Relaxed structures from a DFT study of a Si dangling bond (backed by two O and one Si) near the interface of SiO2 on Si(001) (model 2)

They can include metastable forms and reference structures, such as a clean host or a free molecule. Learned potentials proposed many of the starting structures, and made any amorphous part.

A periodic cell (H5O84Si167, net moment 1 μB), relaxed in HSE06:
256
Lattice="12.1738 0 0 0 12.1738 0 0.0833 -0.0539 29.9199" pbc="T T T"
H 12.097 8.159 0.069
Si 9.045 6.939 0.23
Si 7.03 10.742 0.554
Si 4.105 5.251 0.684
O 7.834 7.921 0.692
Si 0.931 0.404 0.839
O 8.596 5.566 0.954
Si 10.052 3.006 1.115
O 3.891 6.8 1.088
Si 11.143 7.746 1.11
H 3.525 1.224 1.17
Si 4.912 1.752 1.246
Si 0.011 4.096 1.238
O 2.044 11.427 1.169
Si 10.911 11.637 1.287
O 2.986 9.099 1.905
Si 7.31 8.842 1.96
Si 6.153 0.047 2.228
Si 1.128 2.336 2.308
Si 8.733 4.588 2.258
Si 4.741 3.757 2.381
Si 3.543 7.653 2.433
Si 9.922 1.146 2.502
Si 12.044 6.066 2.481
Si 10.991 9.646 2.484
Si 2.514 10.561 2.471
Si 5.587 8.007 3.526
Si 6.736 4.27 3.551
Si 9.028 9.188 3.635
Si 4.356 11.494 3.626
Si 7.93 0.659 3.651
Si 2.956 3.004 3.684
Si 1.792 6.676 3.711
Si 10.27 5.458 3.839
Si 0.635 10.218 3.84
Si 11.647 1.814 3.887
Si 6.129 6.127 4.905
Si 3.678 1.163 4.979
Si 7.306 2.476 5.001
Si 4.939 9.717 5.031
Si 8.491 10.993 5.029
Si 2.389 4.837 5.053
Si 9.635 7.351 5.055
Si 0.048 12.104 5.134
Si 10.971 3.655 5.168
Si 1.222 8.427 5.177
Si 4.289 5.478 6.309
Si 1.895 0.562 6.418
Si 5.484 1.829 6.355
Si 9.11 3.033 6.431
Si 7.854 6.703 6.411
Si 11.499 7.887 6.436
Si 3.102 9.093 6.409
Si 6.705 10.36 6.414
Si 10.336 11.538 6.408
Si 0.618 4.271 6.489
Si 6.095 0.013 7.741
Si 4.88 3.66 7.716
Si 3.679 7.269 7.745
Si 9.739 1.193 7.761
Si 1.251 2.397 7.768
Si 8.499 4.873 7.767
Si 12.142 6.09 7.817
Si 7.277 8.53 7.771
Si 10.937 9.727 7.782
Si 2.482 10.92 7.773
Si 7.922 0.583 9.107
Si 11.585 1.779 9.112
Si 3.067 3.037 9.112
Si 6.685 4.25 9.123
Si 1.833 6.715 9.117
Si 5.463 7.916 9.13
Si 9.108 9.118 9.123
Si 0.621 10.332 9.11
Si 4.291 11.572 9.117
Si 10.319 5.463 9.151
Si 2.442 4.875 10.449
Si 3.667 1.203 10.485
Si 7.289 2.389 10.456
Si 10.947 3.602 10.454
Si 6.097 6.1 10.472
Si 9.726 7.316 10.486
Si 1.225 8.535 10.499
Si 4.868 9.757 10.484
Si 8.527 10.945 10.483
Si 12.194 12.134 10.5
Si 9.12 2.963 11.796
Si 0.603 4.252 11.777
Si 4.27 5.484 11.809
Si 7.909 6.729 11.845
Si 11.545 7.939 11.844
Si 6.695 10.37 11.829
Si 1.855 0.566 11.861
Si 5.486 1.79 11.854
Si 3.042 9.188 11.856
Si 10.365 11.501 11.857
Si 1.25 2.442 13.122
Si 8.501 4.821 13.077
Si 12.123 6.071 13.117
Si 3.682 7.338 13.131
Si 9.714 1.138 13.184
Si 4.908 3.656 13.157
Si 7.349 8.604 13.203
Si 6.032 12.126 13.249
Si 10.982 9.722 13.311
Si 2.424 10.946 13.332
Si 11.598 1.791 14.424
Si 10.273 5.421 14.444
Si 1.794 6.747 14.37
Si 3.089 3.034 14.475
Si 6.743 4.261 14.512
Si 5.515 7.963 14.49
Si 7.878 0.524 14.566
Si 9.134 9.168 14.683
Si 4.258 11.502 14.727
Si 0.6 10.344 14.756
Si 2.552 4.981 15.655
Si 7.4 2.434 15.834
Si 10.97 3.59 15.751
Si 6.357 6.205 15.784
Si 9.399 7.111 15.839
Si 3.669 1.283 15.941
Si 12.155 0.149 15.992
Si 1.146 8.348 15.977
Si 4.844 9.572 16.085
Si 8.494 10.999 16.118
O 7.871 6.647 16.404
Si 0.622 4.467 16.902
Si 4.229 6.036 16.989
Si 11.468 7.263 17.12
Si 10.108 0.279 17.216
Si 5.567 1.979 17.184
Si 9.35 2.596 17.162
Si 1.796 0.919 17.322
Si 3.209 8.215 17.274
O 12.123 5.829 17.538
Si 6.741 9.988 17.485
O 5.32 3.344 18.034
H 2.165 11.966 18.213
O 6.004 0.857 18.265
Si 1.47 3.01 18.481
O 9.12 3.347 18.627
O 11.278 7.955 18.567
Si 4.278 4.41 18.659
O 3.007 8.484 18.887
O 2.902 3.617 18.993
Si 6.024 11.6 19.003
O 10.009 10.15 19.083
Si 7.252 8.451 19.351
Si 10.525 11.655 19.366
O 8.798 7.92 19.539
O 6.265 7.162 19.555
Si 10.251 8.645 19.571
O 4.544 11.356 19.624
O 0.494 2.963 19.772
O 12.086 11.72 19.84
O 4.887 4.945 20.056
Si 8.909 3.18 20.228
O 7.082 11.658 20.234
O 7.917 1.941 20.5
Si 2.942 8.307 20.497
O 9.658 0.014 20.627
Si 5.378 6.353 20.664
O 2.346 0.015 20.802
O 10.33 2.865 20.918
O 1.444 7.9 20.944
Si 8.137 0.424 21.006
O 8.249 4.465 20.97
O 4.063 7.242 21.009
O 10.997 8.7 20.989
Si 3.667 11.254 20.97
Si 11.913 2.771 21.175
O 3.248 9.72 21.197
Si 0.769 12.121 21.167
Si 12.207 7.925 21.735
O 0.209 1.34 21.753
O 11.699 6.4 21.832
O 6.307 5.958 21.935
O 4.555 11.692 22.236
O 0.109 3.876 22.272
Si 7.348 4.759 22.298
O 0.633 11.005 22.297
H 7.956 0.291 22.453
O 6.598 3.389 22.744
Si 11.998 5.296 22.957
O 0.142 8.651 23.186
O 8.252 5.2 23.573
Si 12.227 10.225 23.566
O 4.981 1.554 23.743
O 1.14 5.779 23.734
Si 4.609 -0.008 23.772
O 10.713 10.743 23.809
O 10.807 5.291 24.03
Si 6.113 2.632 24.091
O 3.162 11.914 24.441
Si 9.417 4.784 24.624
O 5.724 11.382 24.621
O 7.327 1.862 24.848
O 9.546 3.174 24.757
O 8.211 10.621 24.793
O 0.972 10.516 24.87
O 3.223 5.224 25.029
O 5.599 6.348 24.964
O 6.323 8.868 24.972
Si 9.726 11.091 25.04
O 5.465 3.739 25.058
O 9.651 0.532 25.235
Si 1.64 5.404 25.206
Si 6.728 10.379 25.362
Si 8.83 1.911 25.459
Si 4.733 5.09 25.497
Si 2.387 10.989 25.505
O 0.967 3.982 25.636
Si 6.033 7.591 25.896
O 3.297 9.714 25.907
O 9.177 5.463 26.077
O 1.266 6.622 26.209
O 10.31 10.187 26.242
O 2.903 2.455 26.559
Si 1.374 2.913 26.789
O 7.354 7.233 26.75
O 0.443 1.564 26.853
O 4.833 7.898 26.93
O 2.141 11.77 26.893
O 8.771 2.212 27.042
O 6.659 10.539 26.99
O 4.732 5.138 27.112
H 3.614 2.624 27.181
Si 8.26 6.014 27.291
Si 3.72 8.992 27.299
O 12.014 8.506 27.512
Si 1.082 7.43 27.6
Si 11.127 9.878 27.588
Si 0.897 0.234 27.692
O 7.294 4.797 27.773
O 2.417 8.29 27.942
O 12.007 11.209 27.869
O 5.416 2.902 28.1
O 1.164 3.694 28.17
Si 5.76 4.492 28.158
O 5.485 0.278 28.293
O 4.421 10.033 28.335
Si 5.828 10.856 28.372
O 9.289 0.154 28.533
O 9.127 6.577 28.542
Si 8.867 1.715 28.558
O 0.906 6.278 28.742
O 10.007 9.791 28.778
Si 5.849 1.659 29.06
O 1.267 0.733 29.19
O 7.441 1.801 29.305
Si 1.3 4.795 29.32
O 9.851 2.652 29.429
O 5.471 5.116 29.61
Si 9.396 11.091 29.609
O 2.859 4.745 29.801

A periodic cell (H5O84Si167, charge -1), relaxed in HSE06:
256
Lattice="12.1738 0 0 0 12.1738 0 0.0833 -0.0539 29.9199" pbc="T T T"
H 12.097 8.159 0.067
Si 9.048 6.937 0.226
Si 7.034 10.74 0.549
Si 4.103 5.25 0.679
O 7.835 7.917 0.689
Si 0.931 0.406 0.838
O 8.599 5.563 0.949
Si 10.053 3.007 1.125
O 3.884 6.798 1.083
Si 11.143 7.747 1.109
H 3.528 1.226 1.163
Si 4.916 1.752 1.243
Si 0.011 4.099 1.243
O 2.046 11.43 1.166
Si 10.913 11.638 1.289
O 2.985 9.102 1.898
Si 7.311 8.841 1.957
Si 6.154 0.045 2.225
Si 1.128 2.338 2.308
Si 8.732 4.592 2.26
Si 4.741 3.758 2.376
Si 3.541 7.655 2.428
Si 9.922 1.146 2.505
Si 12.044 6.071 2.482
Si 10.991 9.648 2.484
Si 2.514 10.564 2.469
Si 6.733 4.276 3.549
Si 5.585 8.011 3.521
Si 9.026 9.193 3.632
Si 4.356 11.498 3.623
Si 7.927 0.663 3.65
Si 2.956 3.009 3.682
Si 1.791 6.683 3.71
Si 10.268 5.466 3.839
Si 0.636 10.224 3.838
Si 11.647 1.818 3.888
Si 6.125 6.133 4.902
Si 3.677 1.169 4.976
Si 7.303 2.482 4.997
Si 4.938 9.721 5.028
Si 8.489 10.998 5.028
Si 2.388 4.843 5.051
Si 9.632 7.359 5.054
Si 0.047 12.11 5.135
Si 10.967 3.661 5.167
Si 1.221 8.434 5.176
Si 4.285 5.488 6.307
Si 1.893 0.571 6.417
Si 5.481 1.837 6.353
Si 9.104 3.043 6.428
Si 7.849 6.712 6.409
Si 11.497 7.898 6.433
Si 3.101 9.101 6.407
Si 6.702 10.368 6.413
Si 10.332 11.547 6.407
Si 0.614 4.281 6.486
Si 6.091 0.022 7.74
Si 4.876 3.67 7.712
Si 3.676 7.279 7.745
Si 9.732 1.203 7.757
Si 1.247 2.409 7.765
Si 8.493 4.884 7.764
Si 12.139 6.102 7.812
Si 7.274 8.539 7.771
Si 10.933 9.737 7.782
Si 2.48 10.929 7.772
Si 7.917 0.595 9.106
Si 11.577 1.794 9.106
Si 3.062 3.051 9.108
Si 6.678 4.264 9.12
Si 10.314 5.48 9.144
Si 1.827 6.728 9.115
Si 5.458 7.929 9.131
Si 9.103 9.13 9.123
Si 0.617 10.345 9.108
Si 4.286 11.583 9.117
Si 10.943 3.622 10.445
Si 2.44 4.889 10.447
Si 3.66 1.217 10.481
Si 7.283 2.404 10.452
Si 6.091 6.113 10.473
Si 9.72 7.328 10.487
Si 1.22 8.548 10.498
Si 4.864 9.77 10.485
Si 8.519 10.956 10.483
Si 12.183 12.15 10.491
Si 5.48 1.802 11.849
Si 9.116 2.988 11.784
Si 0.598 4.269 11.773
Si 4.264 5.503 11.812
Si 7.9 6.747 11.846
Si 11.539 7.955 11.844
Si 6.688 10.385 11.834
Si 1.843 0.581 11.851
Si 3.035 9.203 11.855
Si 10.359 11.515 11.852
Si 1.242 2.458 13.115
Si 8.493 4.838 13.077
Si 12.124 6.087 13.117
Si 3.683 7.36 13.138
Si 9.704 1.162 13.163
Si 4.904 3.67 13.151
Si 7.341 8.618 13.21
Si 10.966 9.734 13.312
Si 2.411 10.966 13.321
Si 6.024 12.146 13.25
Si 11.586 1.804 14.411
Si 10.269 5.446 14.438
Si 1.791 6.769 14.375
Si 3.08 3.054 14.467
Si 6.731 4.28 14.513
Si 5.503 8 14.508
Si 7.884 0.546 14.551
Si 9.115 9.205 14.692
Si 0.591 10.354 14.748
Si 4.241 11.507 14.716
Si 10.957 3.604 15.736
Si 2.559 5.003 15.654
Si 7.393 2.446 15.826
Si 6.354 6.228 15.786
Si 9.394 7.138 15.838
Si 3.657 1.294 15.917
Si 12.13 0.156 15.978
Si 1.149 8.368 15.99
Si 4.883 9.629 16.107
Si 8.421 11.024 16.12
O 7.883 6.623 16.372
Si 0.615 4.481 16.877
Si 4.237 6.053 17.003
Si 11.458 7.282 17.13
Si 10.08 0.27 17.203
Si 5.555 1.97 17.17
Si 9.347 2.602 17.158
Si 1.78 0.921 17.292
Si 3.237 8.25 17.268
O 12.118 5.84 17.518
Si 6.79 9.887 17.526
O 5.313 3.344 18.009
O 5.963 0.841 18.242
H 2.152 11.973 18.189
Si 1.454 3.009 18.445
O 9.138 3.37 18.62
O 11.261 7.941 18.586
Si 4.271 4.398 18.655
O 3.017 8.486 18.887
O 2.888 3.601 18.954
Si 6.027 11.559 18.952
O 10.001 10.131 19.088
Si 10.508 11.636 19.355
O 6.355 7.016 19.62
Si 10.235 8.629 19.607
O 4.542 11.326 19.596
O 0.478 2.976 19.739
O 8.821 7.875 19.674
Si 7.231 8.447 19.792
O 12.073 11.71 19.834
O 4.842 4.884 20.083
Si 8.915 3.194 20.218
O 7.059 11.699 20.203
O 7.92 1.959 20.472
Si 2.973 8.288 20.494
O 9.647 0.022 20.61
Si 5.382 6.286 20.679
O 2.347 -0.015 20.773
O 10.332 2.872 20.92
Si 3.677 11.231 20.941
Si 8.121 0.436 20.973
O 8.255 4.465 20.986
O 4.077 7.21 21.001
O 1.478 7.867 20.953
O 11.061 8.743 20.989
Si 11.918 2.775 21.149
Si 0.772 12.116 21.145
O 3.26 9.7 21.208
O 0.231 1.349 21.724
Si 0.064 7.933 21.73
O 11.696 6.417 21.843
O 6.24 5.859 22.001
O 0.123 3.883 22.247
O 4.544 11.701 22.217
Si 7.347 4.72 22.313
O 0.638 11.029 22.308
H 7.944 0.315 22.423
O 6.659 3.316 22.765
Si 11.999 5.294 22.944
O 0.185 8.652 23.189
O 8.247 5.184 23.589
Si 0.067 10.224 23.56
O 1.139 5.769 23.735
Si 4.608 -0.025 23.753
O 4.981 1.537 23.767
O 10.72 10.724 23.812
O 10.813 5.264 24.024
Si 6.13 2.597 24.107
O 3.166 11.899 24.44
Si 9.421 4.764 24.621
O 5.72 11.357 24.602
O 9.542 3.152 24.755
O 8.216 10.615 24.794
O 7.323 1.823 24.898
O 0.97 10.517 24.88
O 3.229 5.202 25.024
O 5.598 6.341 24.965
O 6.334 8.855 24.974
Si 9.733 11.076 25.038
O 5.483 3.729 25.052
O 9.666 0.516 25.25
Si 1.647 5.391 25.2
Si 6.731 10.37 25.35
Si 8.839 1.892 25.469
Si 4.742 5.075 25.486
Si 2.391 10.979 25.503
O 0.974 3.971 25.64
Si 6.04 7.579 25.895
O 3.298 9.702 25.908
O 9.193 5.442 26.081
O 1.28 6.608 26.211
O 10.309 10.171 26.247
O 2.906 2.444 26.587
O 7.363 7.216 26.747
O 0.449 1.554 26.849
Si 1.376 2.905 26.795
O 4.846 7.892 26.936
O 2.151 11.76 26.896
O 6.657 10.539 26.981
O 8.8 2.211 27.05
O 4.737 5.126 27.104
H 3.622 2.641 27.196
Si 8.271 6 27.287
Si 3.727 8.983 27.298
O 12.024 8.498 27.512
Si 1.091 7.421 27.597
Si 11.134 9.869 27.587
Si 0.905 0.224 27.689
O 7.302 4.788 27.777
O 2.426 8.279 27.945
O 12.014 11.2 27.866
O 5.421 2.898 28.102
O 1.147 3.686 28.175
Si 5.764 4.489 28.154
O 5.487 0.274 28.293
O 4.425 10.028 28.335
Si 5.831 10.853 28.364
O 9.299 0.149 28.538
O 9.134 6.571 28.54
Si 8.878 1.711 28.564
O 0.907 6.274 28.743
O 10.018 9.785 28.783
Si 5.854 1.655 29.059
O 1.267 0.729 29.187
O 7.447 1.794 29.301
Si 1.296 4.789 29.32
O 9.855 2.649 29.439
O 5.468 5.118 29.602
Si 9.403 11.084 29.611
O 2.859 4.737 29.793
